Relaxed structures from a DFT study of the reaction O-H* + MoO2Cl2 → O-MoO2Cl* + HCl (first ligand exchange) on GaAs(110), with one OH on each top Ga and one H on each top As

They can include metastable forms and reference structures, such as a clean host or a free molecule. Learned potentials proposed many of the starting structures, and made any amorphous part.

A slab (As30Cl2Ga30H24MoO14), relaxed in r2SCAN+rVV10 with the first 42 atoms held:
101
Lattice="11.9803 0 0 0 11.2952 0 0 0 27.5" pbc="T T F"
H 0.693 4.458 6.005
H 4.683 4.457 6.003
H 8.671 4.458 6
H 0.688 10.106 6.002
H 4.677 10.106 6
H 8.676 10.107 6.001
O 3.862 4.509 6.504
O 7.853 4.507 6.505
O 11.853 4.505 6.507
O 3.858 10.156 6.505
O 7.857 10.155 6.505
O 11.848 10.156 6.504
H 2.028 2.266 6.864
H 6.022 2.264 6.863
H 10.014 2.266 6.864
H 2.027 7.912 6.863
H 6.022 7.912 6.863
H 10.016 7.911 6.863
Ga 0.007 5.607 7.942
Ga 4 5.609 7.94
Ga 7.993 5.608 7.94
Ga 0.006 11.257 7.94
Ga 3.999 11.257 7.94
Ga 7.994 11.256 7.94
As 2.003 1.36 8.065
As 5.997 1.359 8.065
As 9.991 1.36 8.066
As 2.004 7.007 8.065
As 5.997 7.007 8.065
As 9.991 7.006 8.065
Ga 1.995 2.848 10.015
Ga 5.989 2.847 10.014
Ga 9.982 2.848 10.015
As 0 4.254 9.992
As 3.993 4.253 9.988
As 7.986 4.253 9.988
Ga 1.995 8.495 10.015
Ga 5.989 8.495 10.014
Ga 9.983 8.493 10.014
As -0.001 9.901 9.988
As 3.993 9.901 9.988
As 7.987 9.9 9.988
Ga -0.001 0.004 11.988
Ga 3.995 0.001 11.996
As 1.999 1.414 12.007
As 5.989 1.419 11.985
As 9.982 1.41 11.99
Ga 0.003 5.63 12.01
Ga 3.974 5.655 11.994
Ga 8 5.672 11.971
As 1.986 7.071 11.989
As 5.985 7.059 11.992
As 9.998 7.071 11.999
Ga 7.986 11.294 11.994
Ga 5.978 2.936 13.895
As 8.008 4.265 13.948
Ga 2.004 2.794 14.031
Ga 9.974 2.822 13.979
As 0.003 4.213 14.012
As 3.956 4.275 14.01
Ga 1.975 8.508 13.962
Ga 6.004 8.459 13.993
Ga 9.996 8.486 13.995
As 4.008 9.876 13.998
As 7.987 9.891 14
As 11.973 9.919 13.995
As 6.017 1.504 15.833
As 1.979 7.031 15.892
As 6.018 6.954 15.933
As 9.999 6.99 15.938
Ga 4.117 0.009 15.976
Ga 7.946 0.021 15.986
As 2.021 1.268 16.008
As 9.985 1.355 15.952
Ga 0.02 5.591 16.043
Ga 8.023 5.555 16.013
Ga 3.971 5.627 16.069
Ga 11.949 11.202 16.093
H 9.961 2.284 17.134
H 5.991 2.374 17.059
H 1.908 7.947 17.08
H 6.085 7.856 17.13
H 10.019 7.904 17.134
H 2.083 2.189 17.196
O 8.02 4.299 17.32
O 7.442 10.174 17.342
O 3.769 4.434 17.422
O 11.646 10.058 17.449
O 4.737 10.226 17.415
O 0.017 4.485 17.476
H 5.737 10.232 17.466
H 0.888 4.445 17.886
H 0.473 9.928 17.966
H 8.476 4.576 18.121
H 7.781 10.384 18.219
H 4.036 4.806 18.269
O 2.374 10.025 18.312
O 4 7.803 18.633
Mo 3.765 9.411 19.096
Cl 5.63 10.429 20.111
Cl 2.86 9.152 21.182

A slab (As30Cl2Ga30H24MoO14), relaxed in r2SCAN+rVV10 with the first 42 atoms held:
101
Lattice="11.9803 0 0 0 11.2952 0 0 0 27.5" pbc="T T F"
H 0.693 4.458 6.005
H 4.683 4.457 6.003
H 8.671 4.458 6
H 0.688 10.106 6.002
H 4.677 10.106 6
H 8.676 10.107 6.001
O 3.862 4.509 6.504
O 7.853 4.507 6.505
O 11.853 4.505 6.507
O 3.858 10.156 6.505
O 7.857 10.155 6.505
O 11.848 10.156 6.504
H 2.028 2.266 6.864
H 6.022 2.264 6.863
H 10.014 2.266 6.864
H 2.027 7.912 6.863
H 6.022 7.912 6.863
H 10.016 7.911 6.863
Ga 0.007 5.607 7.942
Ga 4 5.609 7.94
Ga 7.993 5.608 7.94
Ga 0.006 11.257 7.94
Ga 3.999 11.257 7.94
Ga 7.994 11.256 7.94
As 2.003 1.36 8.065
As 5.997 1.359 8.065
As 9.991 1.36 8.066
As 2.004 7.007 8.065
As 5.997 7.007 8.065
As 9.991 7.006 8.065
Ga 1.995 2.848 10.015
Ga 5.989 2.847 10.014
Ga 9.982 2.848 10.015
As 0 4.254 9.992
As 3.993 4.253 9.988
As 7.986 4.253 9.988
Ga 1.995 8.495 10.015
Ga 5.989 8.495 10.014
Ga 9.983 8.493 10.014
As -0.001 9.901 9.988
As 3.993 9.901 9.988
As 7.987 9.9 9.988
Ga 3.996 0.008 11.988
Ga 11.974 0.005 11.985
As 1.995 1.414 12.005
As 5.994 1.419 11.984
As 9.98 1.417 11.999
Ga 0.002 5.629 12.012
Ga 3.976 5.659 11.986
Ga 8.001 5.67 11.974
As 1.986 7.072 11.993
As 5.987 7.059 11.998
As 9.997 7.068 11.998
Ga 7.989 11.29 11.996
Ga 5.987 2.941 13.89
Ga 1.995 2.805 14.021
Ga 9.977 2.825 13.998
As 0.003 4.23 14.027
As 3.958 4.271 13.99
As 8.011 4.275 13.963
Ga 1.98 8.52 13.96
Ga 5.993 8.452 14.007
Ga 9.996 8.471 14
As 4.011 9.885 13.985
As 7.986 9.874 13.996
As 11.966 9.913 13.987
As 6.022 1.496 15.82
Ga 4.096 0.036 15.945
As 1.995 7.061 15.902
As 2.008 1.288 15.989
As 9.981 1.332 15.963
Ga 8.011 5.564 16.035
As 5.989 6.946 15.963
As 10.002 6.982 15.96
Ga 7.936 11.291 15.983
Ga 0.044 5.604 16.074
Ga 3.942 5.611 16.053
Ga 11.964 11.191 16.081
H 6.025 2.341 17.062
H 10.018 7.909 17.145
H 2.001 7.962 17.108
H 2.074 2.196 17.185
H 9.954 2.25 17.154
H 6.005 7.836 17.175
O 7.958 4.307 17.344
O 7.387 10.137 17.304
O 11.744 9.994 17.407
H 5.575 10.145 17.44
O 4.588 10.234 17.412
O 0.112 4.493 17.494
O 3.519 4.536 17.453
H 1.011 4.45 17.845
H 4.26 4.169 17.943
H 0.509 10.029 18.023
H 8.423 4.569 18.144
H 7.767 10.255 18.181
O 2.3 10.391 18.63
O 4.168 1.103 18.992
Mo 3.797 10.786 19.338
Cl 5.515 9.302 19.928
Cl 3.176 10.915 21.529

A slab (As30Cl2Ga30H24MoO14), relaxed in r2SCAN+rVV10 with the first 42 atoms held:
101
Lattice="11.9803 0 0 0 11.2952 0 0 0 27.5" pbc="T T F"
H 0.693 4.458 6.005
H 4.683 4.457 6.003
H 8.671 4.458 6
H 0.688 10.106 6.002
H 4.677 10.106 6
H 8.676 10.107 6.001
O 3.862 4.509 6.504
O 7.853 4.507 6.505
O 11.853 4.505 6.507
O 3.858 10.156 6.505
O 7.857 10.155 6.505
O 11.848 10.156 6.504
H 2.028 2.266 6.864
H 6.022 2.264 6.863
H 10.014 2.266 6.864
H 2.027 7.912 6.863
H 6.022 7.912 6.863
H 10.016 7.911 6.863
Ga 0.007 5.607 7.942
Ga 4 5.609 7.94
Ga 7.993 5.608 7.94
Ga 0.006 11.257 7.94
Ga 3.999 11.257 7.94
Ga 7.994 11.256 7.94
As 2.003 1.36 8.065
As 5.997 1.359 8.065
As 9.991 1.36 8.066
As 2.004 7.007 8.065
As 5.997 7.007 8.065
As 9.991 7.006 8.065
Ga 1.995 2.848 10.015
Ga 5.989 2.847 10.014
Ga 9.982 2.848 10.015
As 0 4.254 9.992
As 3.993 4.253 9.988
As 7.986 4.253 9.988
Ga 1.995 8.495 10.015
Ga 5.989 8.495 10.014
Ga 9.983 8.493 10.014
As -0.001 9.901 9.988
As 3.993 9.901 9.988
As 7.987 9.9 9.988
Ga 0.003 0.001 11.988
Ga 7.987 0.001 11.992
As 1.999 1.408 12
As 5.989 1.414 11.981
As 9.985 1.413 11.994
Ga 0.006 5.634 12.01
Ga 3.972 5.658 11.986
Ga 7.995 5.672 11.974
As 1.988 7.076 12.001
As 5.983 7.063 11.995
As 9.995 7.068 11.992
Ga 3.995 11.288 12.003
Ga 5.988 2.926 13.892
Ga 1.991 2.783 14.021
Ga 9.967 2.838 13.977
As 0.005 4.22 14.016
As 3.954 4.25 13.977
As 8.003 4.282 13.964
Ga 1.991 8.494 13.997
Ga 6 8.468 13.994
Ga 9.993 8.505 13.967
As 0.004 9.909 13.993
As 4.007 9.889 14.022
As 7.985 9.9 14.001
As 6.005 1.511 15.841
As 9.964 1.36 15.939
As 2.011 6.992 15.937
As 6.01 6.953 15.93
As 10.002 7.021 15.907
Ga 4.1 0.034 16.01
Ga 7.92 0.029 16.001
As 1.992 1.273 16.006
Ga 0.002 5.602 16.048
Ga 4.003 5.566 16.035
Ga 8.033 5.587 16.04
Ga 11.92 11.203 16.078
H 9.975 2.268 17.136
H 6.009 2.386 17.06
H 5.996 7.84 17.142
H 2.006 7.894 17.143
H 10.049 7.93 17.106
H 2.038 2.215 17.177
O 3.854 4.343 17.365
O 8.035 4.436 17.435
O 11.542 10.065 17.423
O 7.367 10.292 17.414
O 11.775 4.502 17.475
O 4.581 10.217 17.451
H 5.565 10.173 17.514
H 8.859 4.479 17.933
H 0.583 4.44 18.024
H 0.319 9.91 18.005
H 8.049 9.933 17.988
H 4.314 4.586 18.175
O 2.103 9.841 18.624
Cl 4.028 1.141 19.301
Mo 3.563 10.174 19.42
Cl 4.908 8.299 19.595
O 3.168 10.2 21.053

A slab (As30Cl2Ga30H24MoO14), relaxed in r2SCAN+rVV10 with the first 42 atoms held:
101
Lattice="11.9803 0 0 0 11.2952 0 0 0 27.5" pbc="T T F"
H 0.693 4.458 6.005
H 4.682 4.457 6.003
H 8.671 4.458 6
H 0.688 10.106 6.002
H 4.677 10.106 6
H 8.676 10.107 6.001
O 3.862 4.509 6.504
O 7.853 4.507 6.505
O 11.853 4.505 6.507
O 3.858 10.156 6.504
O 7.857 10.155 6.505
O 11.848 10.156 6.504
H 2.028 2.266 6.864
H 6.022 2.264 6.863
H 10.014 2.266 6.864
H 2.027 7.912 6.863
H 6.022 7.912 6.863
H 10.016 7.911 6.863
Ga 0.007 5.608 7.942
Ga 4 5.609 7.94
Ga 7.993 5.608 7.94
Ga 0.006 11.257 7.94
Ga 3.999 11.257 7.94
Ga 7.994 11.256 7.94
As 2.003 1.36 8.065
As 5.998 1.359 8.064
As 9.991 1.36 8.066
As 2.004 7.007 8.065
As 5.997 7.007 8.065
As 9.991 7.006 8.065
Ga 1.995 2.848 10.015
Ga 5.989 2.847 10.014
Ga 9.982 2.848 10.015
As 0 4.254 9.992
As 3.993 4.253 9.988
As 7.986 4.253 9.988
Ga 1.995 8.494 10.015
Ga 5.989 8.495 10.014
Ga 9.983 8.494 10.014
As -0.001 9.901 9.988
As 3.993 9.901 9.988
As 7.987 9.9 9.988
Ga 0.002 0.004 11.988
Ga 7.984 0.003 11.991
As 2 1.414 12.007
As 5.986 1.42 11.986
As 9.983 1.41 11.991
Ga 0.003 5.631 12.01
Ga 3.974 5.655 11.992
Ga 7.999 5.671 11.972
As 1.987 7.071 11.992
As 5.985 7.059 11.992
As 9.997 7.071 11.996
Ga 3.994 11.293 11.999
Ga 5.981 2.939 13.895
Ga 2.006 2.794 14.03
Ga 9.97 2.825 13.979
As 0.003 4.212 14.012
As 3.957 4.275 14.005
As 8.009 4.273 13.956
Ga 1.974 8.494 13.976
Ga 6.004 8.457 13.995
Ga 9.993 8.5 13.98
As 4.005 9.87 14.004
As 7.982 9.896 13.994
As 11.978 9.917 13.994
As 6.018 1.507 15.834
As 9.984 1.351 15.949
As 1.98 7.008 15.911
As 6.02 6.953 15.935
As 9.996 7.016 15.921
Ga 4.117 0.011 15.977
Ga 7.944 0.019 15.985
As 2.02 1.27 16.007
Ga 8.034 5.571 16.027
Ga 11.978 5.595 16.037
Ga 3.983 5.613 16.07
Ga 11.95 11.2 16.09
H 9.968 2.271 17.137
H 5.989 2.375 17.061
H 1.908 7.929 17.096
H 6.078 7.853 17.134
H 10.024 7.924 17.121
H 2.081 2.194 17.194
O 7.441 10.171 17.339
O 3.83 4.396 17.406
O 8.052 4.366 17.378
O 11.653 10.057 17.448
O 4.737 10.227 17.414
O 11.849 4.487 17.467
H 5.737 10.231 17.464
H 0.678 4.466 17.988
H 8.776 4.518 17.994
H 0.48 9.934 17.966
H 7.775 10.383 18.217
H 4.129 4.747 18.251
O 2.374 10.036 18.316
O 4.002 7.817 18.648
Mo 3.765 9.426 19.103
Cl 5.626 10.458 20.111
Cl 2.861 9.175 21.19

A slab (As30ClGa30H23MoO14), relaxed in r2SCAN+rVV10 with the first 42 atoms held:
99
Lattice="11.9803 0 0 0 11.2952 0 0 0 27.5" pbc="T T F"
H 0.693 4.458 6.005
H 4.683 4.457 6.003
H 8.671 4.458 6
H 0.688 10.106 6.002
H 4.677 10.106 6
H 8.676 10.107 6.001
O 3.862 4.509 6.504
O 7.853 4.507 6.505
O 11.853 4.505 6.507
O 3.858 10.156 6.504
O 7.857 10.155 6.505
O 11.848 10.156 6.504
H 2.028 2.266 6.864
H 6.022 2.264 6.863
H 10.014 2.266 6.864
H 2.027 7.912 6.863
H 6.022 7.912 6.863
H 10.016 7.911 6.863
Ga 0.007 5.607 7.942
Ga 4 5.609 7.94
Ga 7.993 5.608 7.94
Ga 0.006 11.257 7.94
Ga 3.999 11.257 7.94
Ga 7.994 11.256 7.94
As 2.003 1.36 8.065
As 5.997 1.359 8.065
As 9.991 1.36 8.066
As 2.004 7.007 8.065
As 5.997 7.007 8.065
As 9.991 7.006 8.065
Ga 1.995 2.848 10.015
Ga 5.989 2.847 10.014
Ga 9.982 2.848 10.015
As 0 4.254 9.992
As 3.993 4.253 9.988
As 7.986 4.253 9.988
Ga 1.995 8.495 10.015
Ga 5.989 8.495 10.014
Ga 9.983 8.493 10.014
As -0.001 9.901 9.988
As 3.993 9.901 9.988
As 7.987 9.9 9.988
Ga 0.003 -0.001 11.998
Ga 3.99 0.003 11.987
Ga 7.983 0.005 11.988
As 1.998 1.417 12.003
As 5.986 1.419 11.998
As 9.982 1.41 11.981
Ga 3.99 5.633 12.013
Ga 0.006 5.655 11.986
Ga 7.986 5.661 11.982
As 2.001 7.064 11.993
As 5.984 7.062 11.99
As 9.987 7.069 11.995
Ga 9.974 2.866 13.933
Ga 1.996 2.823 14.005
Ga 6.002 2.858 13.977
As 0.004 4.234 13.965
As 3.991 4.248 14.042
As 7.986 4.273 13.981
Ga 1.966 8.47 13.989
Ga 6.017 8.495 13.965
Ga 9.983 8.503 13.976
As 3.987 9.862 13.972
As 7.992 9.92 13.997
As 11.978 9.913 14.016
Ga 4.029 0.021 15.913
As 6.04 1.363 15.929
As 9.98 1.43 15.89
As 1.949 6.952 15.918
As 5.996 7.034 15.919
As 9.973 7.009 15.913
As 1.974 1.323 15.983
Ga 7.976 5.617 16.038
Ga 11.923 5.552 16.015
Ga 4.003 5.626 16.089
Ga 8.052 11.254 16.069
Ga 11.906 11.256 16.086
H 5.916 2.259 17.131
H 9.966 2.335 17.089
H 1.832 7.854 17.115
H 10.016 7.906 17.119
H 6.067 7.951 17.108
H 2.058 2.25 17.167
O 11.934 4.373 17.388
O 4.212 10.188 17.403
O 4.145 4.442 17.453
O 8.092 4.489 17.451
O 8.135 10.137 17.482
O 11.504 10.176 17.476
H 9.036 10.117 17.831
H 7.274 4.455 17.958
H 11.21 4.52 18.005
H 0.268 9.967 18.06
H 3.907 4.85 18.293
O 3.965 7.707 18.775
Mo 3.615 9.367 18.889
O 1.923 9.555 18.967
Cl 4.569 10.251 20.738

A slab (As30ClGa30H23MoO14), relaxed in r2SCAN+rVV10 with the first 42 atoms held:
99
Lattice="11.9803 0 0 0 11.2952 0 0 0 27.5" pbc="T T F"
H 0.693 4.458 6.005
H 4.683 4.457 6.003
H 8.671 4.458 6
H 0.688 10.106 6.002
H 4.677 10.106 6
H 8.676 10.107 6.001
O 3.862 4.509 6.504
O 7.853 4.507 6.505
O 11.853 4.505 6.507
O 3.858 10.156 6.504
O 7.857 10.155 6.505
O 11.848 10.156 6.504
H 2.028 2.266 6.864
H 6.022 2.264 6.863
H 10.014 2.266 6.864
H 2.027 7.912 6.863
H 6.022 7.912 6.863
H 10.016 7.911 6.863
Ga 0.007 5.607 7.942
Ga 4 5.609 7.94
Ga 7.993 5.608 7.94
Ga 0.006 11.257 7.94
Ga 3.999 11.257 7.94
Ga 7.994 11.256 7.94
As 2.003 1.36 8.065
As 5.997 1.359 8.065
As 9.991 1.36 8.066
As 2.004 7.007 8.065
As 5.997 7.007 8.065
As 9.991 7.006 8.065
Ga 1.995 2.848 10.015
Ga 5.989 2.847 10.014
Ga 9.982 2.848 10.015
As 0 4.254 9.992
As 3.993 4.253 9.988
As 7.986 4.253 9.988
Ga 1.995 8.495 10.015
Ga 5.989 8.495 10.014
Ga 9.983 8.493 10.014
As -0.001 9.901 9.988
As 3.993 9.901 9.988
As 7.987 9.9 9.988
Ga 3.986 0.008 11.99
Ga 7.993 0.013 11.976
As 1.989 1.412 11.983
As 5.991 1.416 12.002
As 9.986 1.423 12.001
Ga 3.995 5.65 11.988
Ga 7.983 5.634 12.016
Ga 0 5.663 11.981
As 2 7.069 12
As 5.991 7.062 11.984
As 9.978 7.06 11.995
Ga 11.976 11.287 12.002
Ga 1.994 2.854 13.946
Ga 5.959 8.523 13.934
Ga 5.986 2.826 14.002
Ga 9.987 2.858 13.983
As 3.995 4.239 13.977
As 0.002 4.255 13.964
Ga 1.999 8.482 13.999
Ga 10.008 8.468 13.99
As 0.004 9.902 14.019
As 3.975 9.925 14.001
As 7.999 9.87 13.952
As 7.977 4.254 14.053
Ga 8.037 0.016 15.897
As 2.006 1.417 15.909
As 10.038 1.373 15.937
As 2.012 6.972 15.942
As 5.96 7.048 15.858
As 10.006 6.985 15.945
As 5.979 1.31 15.969
Ga 0.019 5.56 16.021
Ga 4.021 5.583 16.024
Ga 7.955 5.655 16.091
Ga 3.934 11.241 16.085
Ga 0.061 11.255 16.081
H 2.008 2.333 17.1
H 9.938 2.267 17.142
H 2.037 7.878 17.141
H 5.836 7.941 17.062
H 10.087 7.916 17.123
H 6.085 2.221 17.162
O 11.972 4.289 17.312
O 4.127 4.473 17.448
O 8.227 10.152 17.362
O 7.702 4.513 17.48
O 0.097 10.145 17.504
O 3.58 10.129 17.463
H 5.03 4.452 17.787
H 0.984 10.118 17.884
H 4.318 9.979 18.072
H 0.291 4.598 18.173
H 7.893 4.953 18.316
O 7.944 7.679 18.756
Mo 7.667 9.355 18.873
O 5.99 9.613 19.031
Cl 8.776 10.211 20.648

A slab (As30ClGa30H23MoO14), relaxed in r2SCAN+rVV10 with the first 42 atoms held:
99
Lattice="11.9803 0 0 0 11.2952 0 0 0 27.5" pbc="T T F"
H 0.693 4.458 6.005
H 4.683 4.457 6.003
H 8.671 4.458 6
H 0.688 10.106 6.002
H 4.677 10.106 6
H 8.676 10.107 6.001
O 3.862 4.509 6.504
O 7.853 4.507 6.505
O 11.853 4.505 6.507
O 3.858 10.156 6.504
O 7.857 10.155 6.505
O 11.848 10.156 6.504
H 2.028 2.266 6.864
H 6.022 2.264 6.863
H 10.014 2.266 6.864
H 2.027 7.912 6.863
H 6.022 7.912 6.863
H 10.016 7.911 6.863
Ga 0.007 5.607 7.942
Ga 4 5.609 7.94
Ga 7.993 5.608 7.94
Ga 0.006 11.257 7.94
Ga 3.999 11.257 7.94
Ga 7.994 11.256 7.94
As 2.003 1.36 8.065
As 5.997 1.359 8.065
As 9.991 1.36 8.066
As 2.004 7.007 8.065
As 5.997 7.007 8.065
As 9.991 7.006 8.065
Ga 1.995 2.848 10.015
Ga 5.989 2.847 10.014
Ga 9.982 2.848 10.015
As 0 4.254 9.992
As 3.993 4.253 9.988
As 7.986 4.253 9.988
Ga 1.995 8.495 10.015
Ga 5.989 8.495 10.014
Ga 9.983 8.493 10.014
As -0.001 9.901 9.988
As 3.993 9.901 9.988
As 7.987 9.9 9.988
Ga 3.997 0.01 11.98
Ga 7.984 0.004 11.991
Ga 11.977 0.009 11.987
As 1.997 1.421 11.999
As 5.991 1.426 11.999
As 9.98 1.418 11.998
Ga 3.991 5.65 11.994
Ga 7.993 5.646 11.992
Ga 11.975 5.645 11.997
As 1.993 7.06 11.991
As 5.993 7.057 11.992
As 9.984 7.067 11.993
Ga 9.981 2.823 13.999
Ga 1.992 2.86 13.977
Ga 5.996 2.874 13.973
As 11.968 4.249 14.001
As 3.989 4.266 14.008
As 8.001 4.258 13.999
Ga 1.971 8.489 13.97
Ga 6.006 8.461 13.989
Ga 9.985 8.497 13.973
As 3.999 9.864 13.956
As 7.982 9.895 13.99
As 11.975 9.911 13.987
Ga 4.022 0.036 15.882
As 1.991 1.364 15.928
As 6.029 1.388 15.919
As 1.991 7.011 15.919
As 9.998 7.036 15.929
As 10 1.326 15.955
Ga 11.975 5.614 16.041
As 6.013 6.985 15.951
Ga 7.995 11.216 16.044
Ga 3.995 5.61 16.065
Ga 8.031 5.602 16.055
Ga 0.02 11.202 16.069
H 9.998 2.245 17.146
H 2.097 2.261 17.131
H 5.945 2.281 17.127
H 1.908 7.935 17.102
H 6.058 7.924 17.124
H 10.01 7.957 17.117
O 7.874 9.965 17.348
O 4.045 10.158 17.335
O 3.857 4.389 17.401
O 8.021 4.437 17.441
O 0.054 9.953 17.366
O 11.825 4.492 17.459
H 0.644 4.464 17.995
H 8.815 4.514 17.98
H 4.275 4.679 18.218
H 0.564 10.204 18.15
H 7.951 10.316 18.24
Mo 3.692 9.826 19.073
O 2.11 10.351 19.42
Cl 3.91 7.589 19.488
O 4.758 10.706 20.043

A slab (As30ClGa30H23MoO14), relaxed in r2SCAN+rVV10 with the first 42 atoms held:
99
Lattice="11.9803 0 0 0 11.2952 0 0 0 27.5" pbc="T T F"
H 0.693 4.458 6.005
H 4.682 4.457 6.003
H 8.671 4.458 6
H 0.688 10.106 6.002
H 4.677 10.106 6
H 8.676 10.107 6.001
O 3.862 4.509 6.504
O 7.853 4.507 6.505
O 11.853 4.505 6.507
O 3.858 10.156 6.504
O 7.857 10.155 6.505
O 11.848 10.156 6.504
H 2.028 2.266 6.864
H 6.022 2.264 6.863
H 10.014 2.266 6.864
H 2.027 7.912 6.863
H 6.022 7.912 6.863
H 10.016 7.911 6.863
Ga 0.007 5.608 7.942
Ga 4 5.609 7.94
Ga 7.993 5.608 7.94
Ga 0.006 11.257 7.94
Ga 3.999 11.257 7.94
Ga 7.994 11.256 7.94
As 2.003 1.36 8.065
As 5.998 1.359 8.064
As 9.991 1.36 8.066
As 2.004 7.007 8.065
As 5.997 7.007 8.065
As 9.991 7.006 8.065
Ga 1.995 2.848 10.015
Ga 5.989 2.847 10.014
Ga 9.982 2.848 10.015
As 0 4.254 9.992
As 3.993 4.253 9.988
As 7.986 4.253 9.988
Ga 1.995 8.494 10.015
Ga 5.989 8.495 10.014
Ga 9.983 8.494 10.014
As -0.001 9.901 9.988
As 3.993 9.901 9.988
As 7.987 9.9 9.988
Ga 3.997 0.008 11.984
Ga 11.979 0.006 11.988
As 1.998 1.42 11.999
As 5.99 1.417 12.002
As 9.983 1.411 11.981
Ga 3.995 5.633 12.016
Ga 7.98 5.655 11.982
Ga 11.979 5.662 11.985
As 2.001 7.063 11.989
As 5.985 7.064 11.992
As 9.979 7.069 11.998
Ga 7.986 11.29 12.001
Ga 9.995 2.861 13.937
Ga 5.985 2.821 14.005
Ga 1.982 2.859 13.979
As 7.982 4.225 13.955
As 11.979 4.273 13.983
Ga 1.969 8.511 13.95
Ga 6.018 8.473 13.986
Ga 9.985 8.488 13.991
As 4.002 9.87 13.968
As 7.993 9.907 14.02
As 11.968 9.921 13.996
As 3.992 4.251 14.05
Ga 3.956 0.021 15.915
As 1.945 1.362 15.929
As 9.987 1.429 15.898
As 6.038 6.954 15.913
As 9.998 6.982 15.932
As 1.989 7.062 15.898
As 6.012 1.322 15.982
Ga 8.034 5.535 15.999
Ga 0.038 5.613 16.043
Ga 3.972 5.646 16.091
Ga 8.062 11.254 16.087
Ga 11.916 11.252 16.069
H 2.059 2.251 17.137
H 9.989 2.341 17.092
H 6.164 7.857 17.109
H 9.942 7.885 17.134
H 1.909 7.978 17.087
H 5.934 2.251 17.163
O 8 4.299 17.323
O 3.769 10.188 17.407
O 0.069 4.484 17.457
O 3.768 4.492 17.476
O 11.842 10.128 17.478
O 8.452 10.173 17.479
H 10.946 10.112 17.839
H 0.948 4.457 17.852
H 8.442 4.583 18.129
H 7.704 9.966 18.06
H 3.985 4.923 18.31
O 4.025 7.682 18.745
Mo 4.366 9.344 18.879
O 6.058 9.536 18.964
Cl 3.398 10.196 20.736

A slab (As30ClGa30H23MoO14), relaxed in r2SCAN+rVV10 with the first 42 atoms held:
99
Lattice="11.9803 0 0 0 11.2952 0 0 0 27.5" pbc="T T F"
H 0.693 4.458 6.005
H 4.683 4.457 6.003
H 8.671 4.458 6
H 0.688 10.106 6.002
H 4.677 10.106 6
H 8.676 10.107 6.001
O 3.862 4.509 6.504
O 7.853 4.507 6.505
O 11.853 4.505 6.507
O 3.858 10.156 6.504
O 7.857 10.155 6.505
O 11.848 10.156 6.504
H 2.028 2.266 6.864
H 6.022 2.264 6.863
H 10.014 2.266 6.864
H 2.027 7.912 6.863
H 6.022 7.912 6.863
H 10.016 7.911 6.863
Ga 0.007 5.607 7.942
Ga 4 5.609 7.94
Ga 7.993 5.608 7.94
Ga 0.006 11.257 7.94
Ga 3.999 11.257 7.94
Ga 7.994 11.256 7.94
As 2.003 1.36 8.065
As 5.997 1.359 8.065
As 9.991 1.36 8.066
As 2.004 7.007 8.065
As 5.997 7.007 8.065
As 9.991 7.006 8.065
Ga 1.995 2.848 10.015
Ga 5.989 2.847 10.014
Ga 9.982 2.848 10.015
As 0 4.254 9.992
As 3.993 4.253 9.988
As 7.986 4.253 9.988
Ga 1.995 8.495 10.015
Ga 5.989 8.495 10.014
Ga 9.983 8.493 10.014
As -0.001 9.901 9.988
As 3.993 9.901 9.988
As 7.987 9.9 9.988
Ga 3.993 0.004 11.989
Ga 11.976 0.003 11.99
As 1.995 1.414 12
As 5.992 1.414 11.98
As 9.982 1.414 12
Ga -0.001 5.634 12.009
Ga 3.979 5.662 11.982
Ga 7.999 5.666 11.979
As 1.987 7.072 11.994
As 5.987 7.064 11.995
As 9.994 7.07 12
Ga 7.989 11.289 11.997
Ga 5.986 2.918 13.896
Ga 2.005 2.817 14.003
Ga 9.984 2.817 14.003
As 0.003 4.228 14.017
As 3.969 4.271 13.98
As 8.01 4.26 13.962
Ga 1.996 8.518 13.964
Ga 5.973 8.472 13.995
Ga 9.992 8.466 14.009
As 4.002 9.914 14
As 7.982 9.871 14
As 11.971 9.901 13.992
As 5.991 1.502 15.847
As 2.004 7.038 15.898
As 5.997 6.963 15.934
Ga 4.086 0.021 16.018
Ga 7.9 0.017 15.965
As 2.011 1.321 15.972
As 9.972 1.323 15.974
Ga 3.974 5.604 16.043
Ga 8 5.558 16.027
As 10 6.967 15.96
Ga 0.046 5.59 16.064
Ga 11.979 11.209 16.054
H 6.043 2.381 17.061
H 1.967 7.93 17.11
H 5.976 7.855 17.143
H 2.032 2.25 17.154
H 9.947 2.252 17.158
H 9.998 7.885 17.153
O 7.916 4.288 17.318
O 3.664 4.489 17.44
O 0.051 9.944 17.353
O 4.589 10.216 17.401
O 7.521 10.214 17.398
O 0.107 4.466 17.477
H 0.973 4.489 17.901
H 3.884 9.765 17.878
H 4.409 4.378 18.038
H 8.253 4.565 18.175
H 11.783 10.263 18.227
Mo 6.596 10.401 18.984
O 5.966 0.67 19.139
Cl 5.28 8.644 19.774
O 7.82 10.316 20.142
